Relaxed structures from a DFT study of Ca on Si's site in SiC (P63mc)

They can include metastable forms and reference structures, such as a clean host or a free molecule. Learned potentials proposed many of the starting structures, and made any amorphous part.

A periodic cell (C80CaSi79, charge -1, net moment 1 μB), relaxed in HSE06:
160
Lattice="-6.1558 10.6622 0 7.6948 -2.6655 -10.0772 -12.3116 -5.3311 0" pbc="T T T"
Si -6.147 -5.303 -10.075
Si -0.092 -5.347 -10.071
Si 1.517 -2.588 -10.064
Si 0.009 0.008 -10.073
C -6.154 -5.322 -8.185
C -3.081 -5.33 -8.188
C -7.694 -2.669 -8.187
C -4.615 -2.662 -8.19
C -1.536 -2.666 -8.19
C 1.546 -2.666 -8.186
C 4.623 -2.664 -8.19
C -9.225 -0.002 -8.187
C -6.155 -0.006 -8.186
C -3.073 0.002 -8.189
C 0.008 0 -8.186
C 3.079 -0.003 -8.193
C -10.769 2.666 -8.19
C -7.692 2.665 -8.196
C -4.615 2.665 -8.196
C -1.534 2.668 -8.192
C 1.54 2.667 -8.192
C -6.153 5.328 -8.193
C 0.006 5.332 -8.189
C -3.076 5.332 -7.935
Si -4.619 -6.222 -7.559
Si -3.08 -3.551 -7.556
Si 0.007 -3.557 -7.562
Si -6.151 -3.55 -7.554
Si -7.694 -0.89 -7.559
Si -4.611 -0.888 -7.558
Si -1.534 -0.885 -7.561
Si 1.542 -0.889 -7.552
Si 4.619 -0.894 -7.563
Si -9.232 1.776 -7.562
Si -6.147 1.78 -7.569
Si -3.073 1.788 -7.566
Si -0.004 1.782 -7.56
Si 3.074 1.774 -7.567
Si -7.692 4.44 -7.561
Si 1.538 4.447 -7.562
Si 0 7.104 -7.56
Si -4.598 4.443 -7.525
Si -1.545 4.451 -7.533
Si -3.065 7.094 -7.52
C -7.697 -6.217 -5.671
C -9.242 -3.56 -5.675
C -6.151 -3.548 -5.658
C -3.08 -3.55 -5.659
C -10.766 -0.888 -5.663
C -7.694 -0.889 -5.668
C -4.613 -0.888 -5.661
C -1.536 -0.888 -5.669
C 1.537 -0.888 -5.66
C -12.31 1.778 -5.659
C -9.232 1.779 -5.665
C -6.157 1.782 -5.677
C -3.076 1.788 -5.67
C 0 1.774 -5.663
C -10.773 4.443 -5.667
C -7.694 4.443 -5.674
C -6.146 7.103 -5.671
C -4.642 4.428 -5.629
C -1.508 4.431 -5.63
C -3.074 7.14 -5.626
Si -6.162 -5.333 -5.05
Si -7.707 -2.671 -5.063
Si -6.154 0.012 -5.065
Si -3.074 0.014 -5.051
Si -3.074 5.331 -5.066
Si -4.615 -2.661 -5.01
Si -1.527 -2.669 -5.05
Si -12.304 -0.001 -5.029
Si -9.232 0.001 -5.043
Si -0.001 0 -5.037
Si 3.077 -0.003 -5.043
Si -13.848 2.672 -5.028
Si -10.773 2.668 -5.038
Si -7.692 2.669 -5.047
Si -4.62 2.665 -5.033
Si -1.533 2.668 -5.031
Si 1.535 2.665 -5.045
Si -9.228 5.329 -5.05
Si -6.158 5.327 -5.03
Si -4.613 8 -5.027
C -9.238 -5.334 -3.153
C -10.782 -2.666 -3.156
C -7.725 -2.675 -3.187
C -9.233 0.003 -3.151
C -6.159 0.028 -3.188
C -3.074 0.023 -3.179
C -7.692 2.671 -3.159
C -12.329 5.32 -3.178
C -9.216 5.326 -3.181
C -3.077 5.33 -3.158
C -7.674 7.989 -3.18
C -4.618 -2.661 -3.088
C -12.304 0.007 -3.141
C -0.003 -0.001 -3.146
C -13.845 2.664 -3.144
C -10.768 2.671 -3.147
C -4.616 2.663 -3.145
C -1.538 2.667 -3.145
C -6.156 5.334 -3.144
C -4.615 7.998 -3.143
Si -6.213 -1.744 -2.602
Si -10.776 -4.444 -2.52
Si -7.694 -4.447 -2.534
Si -12.316 -1.771 -2.519
Si -9.25 -1.777 -2.53
Si -3.012 -1.739 -2.521
Si -13.854 0.885 -2.521
Si -10.771 0.897 -2.515
Si -7.696 0.901 -2.53
Si -4.61 0.887 -2.53
Si -1.538 0.896 -2.51
Si -15.384 3.549 -2.518
Si -12.312 3.552 -2.51
Si -9.227 3.561 -2.515
Si -6.153 3.557 -2.52
Si -3.077 3.557 -2.523
Si -10.773 6.152 -2.522
Si -7.696 6.225 -2.523
Si -4.612 6.218 -2.521
Si -6.151 8.882 -2.508
C -6.55 -1.552 -0.781
C -2.787 -1.613 -0.738
C -10.771 5.9 -0.738
C -10.766 -4.44 -0.626
C -12.316 -1.757 -0.625
C -9.293 -1.773 -0.632
C -13.861 0.869 -0.624
C -10.773 0.893 -0.622
C -7.714 0.917 -0.632
C -4.607 0.88 -0.632
C -1.503 0.95 -0.617
C -15.367 3.55 -0.624
C -12.338 3.498 -0.619
C -9.2 3.518 -0.623
C -6.148 3.554 -0.625
C -3.08 3.552 -0.625
C -13.842 6.217 -0.636
C -7.693 6.224 -0.63
C -4.61 6.218 -0.624
C -6.088 8.881 -0.618
Ca -10.848 8.05 -0.131
Si -10.805 -2.668 0.001
Si -12.311 0.008 -0.003
Si -9.244 0.006 -0.002
Si -3.017 0.019 -0.014
Si -13.853 2.637 0.001
Si -16.898 2.664 0
Si -10.765 2.669 -0.004
Si -4.612 2.663 -0.006
Si -18.46 5.33 -0.005
Si -15.384 5.325 -0.007
Si -12.299 5.277 -0.018
Si -9.234 5.3 -0.017
Si -6.158 5.338 -0.007
Si -3.082 5.322 -0.001
Si -7.652 8.021 -0.016

A periodic cell (C80CaSi79, charge -2), relaxed in HSE06:
160
Lattice="-6.1558 10.6622 0 7.6948 -2.6655 -10.0772 -12.3116 -5.3311 0" pbc="T T T"
Si -6.153 -5.302 -10.075
Si 0.003 0.001 -10.075
C -6.158 -5.324 -8.184
C -3.086 -5.333 -8.188
C -7.698 -2.671 -8.187
C -4.617 -2.664 -8.191
C -1.538 -2.668 -8.191
C 1.541 -2.67 -8.195
C 4.619 -2.668 -8.193
C -9.226 -0.004 -8.186
C -6.158 -0.009 -8.186
C -3.076 0.001 -8.19
C 0.005 0.001 -8.185
C 3.074 -0.006 -8.194
C -10.772 2.663 -8.189
C -7.695 2.663 -8.196
C -4.618 2.665 -8.199
C -1.538 2.668 -8.194
C 1.536 2.666 -8.192
C -6.157 5.327 -8.2
C 0.003 5.331 -8.19
C -3.077 5.329 -7.889
Si -4.621 -6.223 -7.559
Si -6.154 -3.552 -7.552
Si -3.079 -3.554 -7.559
Si 0.009 -3.563 -7.569
Si -7.695 -0.893 -7.554
Si -4.613 -0.89 -7.557
Si -1.536 -0.888 -7.564
Si 1.537 -0.9 -7.561
Si 4.613 -0.897 -7.566
Si -9.232 1.776 -7.562
Si -6.15 1.779 -7.569
Si -3.078 1.788 -7.568
Si -0.008 1.78 -7.56
Si 3.07 1.77 -7.565
Si -7.689 4.444 -7.57
Si 1.536 4.446 -7.561
Si -0.005 7.104 -7.561
Si -4.609 4.445 -7.525
Si -1.545 4.447 -7.519
Si -3.077 7.097 -7.52
C -7.7 -6.22 -5.673
C -9.242 -3.561 -5.674
C -6.152 -3.551 -5.66
C -3.08 -3.553 -5.665
C -10.766 -0.89 -5.661
C -7.695 -0.893 -5.665
C -4.614 -0.891 -5.664
C -1.538 -0.89 -5.671
C 1.534 -0.89 -5.662
C -12.312 1.775 -5.658
C -9.234 1.775 -5.664
C -6.159 1.776 -5.677
C -3.078 1.787 -5.671
C -0.001 1.773 -5.662
C -10.776 4.44 -5.668
C -7.696 4.438 -5.677
C -6.147 7.1 -5.672
C -4.648 4.423 -5.626
C -1.504 4.426 -5.62
C -3.076 7.143 -5.623
Si -6.165 -5.334 -5.05
Si -1.528 -2.673 -5.053
Si -6.154 0.005 -5.051
Si -3.077 0.012 -5.052
Si -9.228 5.327 -5.053
Si -3.078 5.329 -5.075
Si -7.704 -2.674 -5.049
Si -4.614 -2.664 -5.003
Si -12.302 -0.003 -5.024
Si -9.229 -0.003 -5.036
Si -0.003 -0.003 -5.038
Si 3.073 -0.005 -5.043
Si -13.851 2.671 -5.026
Si -10.774 2.666 -5.036
Si -7.692 2.665 -5.044
Si -4.624 2.661 -5.03
Si -1.534 2.663 -5.026
Si 1.536 2.663 -5.041
Si -6.162 5.325 -5.03
Si -4.616 7.999 -5.027
C -9.24 -5.337 -3.153
C -10.781 -2.667 -3.153
C -7.719 -2.68 -3.183
C -6.155 0.018 -3.184
C -3.076 0.022 -3.183
C -7.693 2.665 -3.158
C -12.332 5.317 -3.183
C -9.216 5.321 -3.185
C -3.078 5.328 -3.16
C -7.673 7.986 -3.184
C -4.615 -2.665 -3.103
C -12.303 0.005 -3.138
C -9.231 -0.001 -3.146
C -0.005 -0.003 -3.146
C -13.845 2.662 -3.143
C -10.768 2.668 -3.146
C -4.618 2.66 -3.144
C -1.54 2.664 -3.142
C -6.158 5.331 -3.143
C -4.617 7.996 -3.142
Si -10.777 -4.445 -2.519
Si -7.695 -4.445 -2.53
Si -12.316 -1.775 -2.516
Si -9.239 -1.783 -2.513
Si -6.211 -1.75 -2.529
Si -3.019 -1.745 -2.529
Si -13.856 0.883 -2.521
Si -10.767 0.893 -2.51
Si -7.687 0.89 -2.514
Si -4.616 0.879 -2.526
Si -1.543 0.89 -2.507
Si -15.386 3.548 -2.517
Si -12.312 3.553 -2.508
Si -9.226 3.559 -2.514
Si -6.156 3.552 -2.519
Si -3.081 3.554 -2.522
Si -10.774 6.157 -2.528
Si -7.699 6.223 -2.526
Si -4.614 6.216 -2.522
Si -6.155 8.879 -2.508
C -6.463 -1.612 -0.756
C -2.759 -1.596 -0.757
C -10.779 5.872 -0.755
C -10.772 -4.442 -0.625
C -12.325 -1.758 -0.623
C -9.307 -1.783 -0.622
C -13.865 0.866 -0.624
C -10.774 0.891 -0.62
C -7.713 0.932 -0.621
C -4.616 0.877 -0.632
C -1.505 0.953 -0.616
C -15.368 3.548 -0.623
C -12.343 3.492 -0.618
C -9.201 3.517 -0.621
C -6.153 3.556 -0.624
C -3.088 3.55 -0.624
C -13.851 6.217 -0.637
C -7.698 6.225 -0.632
C -4.613 6.216 -0.623
C -6.082 8.88 -0.617
Ca -10.764 8.002 -0.08
Si -10.806 -2.665 -0.001
Si -7.739 -2.642 -0.03
Si -12.311 0.007 -0.003
Si -9.234 -0.001 -0.008
Si -6.198 0.009 -0.026
Si -3.027 0.022 -0.024
Si 0.004 0 -0.006
Si -13.856 2.635 0.001
Si -16.895 2.663 0
Si -10.767 2.667 -0.006
Si -4.621 2.652 -0.009
Si -15.382 5.332 -0.01
Si -12.309 5.28 -0.028
Si -9.243 5.29 -0.026
Si -6.163 5.336 -0.008
Si -3.087 5.318 -0.001
Si -7.647 8.027 -0.023
